Relaxed surfaces of Ce3AlN (Pm-3m)

Miller indices refer to the conventional cell with roughly a = 4.8 Å. A slab's termination, or an adsorbate's site, needn't be the most stable one. Unless it was free, the lattice is the bulk crystal's, which may come from another functional.

A (100) slab with AlCe beyond the crystal's formula (Al3Ce7N2, net moment 4.2 μB), relaxed in PBEsol:
12
Lattice="4.7935 0 0 0 4.7935 0 0 0 25.1671" pbc="T T F"
Ce 2.397 2.397 7.849
Al 0 0 8.21
N 2.397 2.397 10.115
Ce 2.397 0 10.271
Ce 0 2.397 10.271
Al 0 0 12.584
Ce 2.397 2.397 12.584
Ce 2.397 0 14.896
Ce 0 2.397 14.896
N 2.397 2.397 15.052
Al 0 0 16.957
Ce 2.397 2.397 17.319

A (100) slab with Al2Ce10 beyond the crystal's formula (Al4Ce16N2, net moment 5.7 μB), relaxed in PBEsol:
22
Lattice="6.7791 0 0 0 6.7791 0 0 0 25.1671" pbc="T T F"
Ce 5.374 1.577 8.079
Ce 5.078 5.672 8.138
Ce 0.947 4.953 8.17
Ce 1.953 1.326 8.315
Al 3.491 3.39 10.136
Ce 0.168 3.447 10.224
Ce 3.303 6.741 10.163
Al 6.755 0.031 10.418
N 3.434 6.776 12.545
Ce 1.744 1.714 12.559
Ce 5.053 1.726 12.586
N 0.004 3.346 12.623
Ce 5.065 5.034 12.605
Ce 1.715 5.064 12.582
Al 6.749 0.021 14.751
Ce 3.328 6.613 14.942
Al 3.389 3.29 15.027
Ce 0.038 3.475 15.006
Ce 5.448 4.824 16.854
Ce 1.111 1.697 17.03
Ce 1.832 5.833 17
Ce 5.201 1.407 17.085

A (100) slab with Ce4 beyond the crystal's formula (Al4Ce16N4, net moment 8.1 μB), relaxed in PBEsol:
24
Lattice="4.7935 0 0 0 9.5871 0 0 0 25.1671" pbc="T T F"
N 2.383 7.19 7.751
Ce 2.55 4.848 7.86
Ce 2.55 9.533 7.86
Ce 0.021 7.19 7.96
Ce 4.16 2.397 8.164
Ce 2.561 2.397 10.198
Al 0.036 4.834 10.17
Al 0.036 9.547 10.17
Ce 2.427 7.19 10.261
N 2.322 2.397 12.515
Ce 2.397 0 12.584
Ce 4.759 2.397 12.576
Ce 2.397 4.794 12.584
Ce 0.034 7.19 12.591
N 2.472 7.19 12.652
Ce 2.366 2.397 14.906
Al 4.758 0.04 14.997
Al 4.758 4.753 14.997
Ce 2.232 7.19 14.969
Ce 0.634 7.19 17.003
Ce 4.773 2.397 17.207
Ce 2.243 0.054 17.307
Ce 2.243 4.739 17.307
N 2.41 2.397 17.416
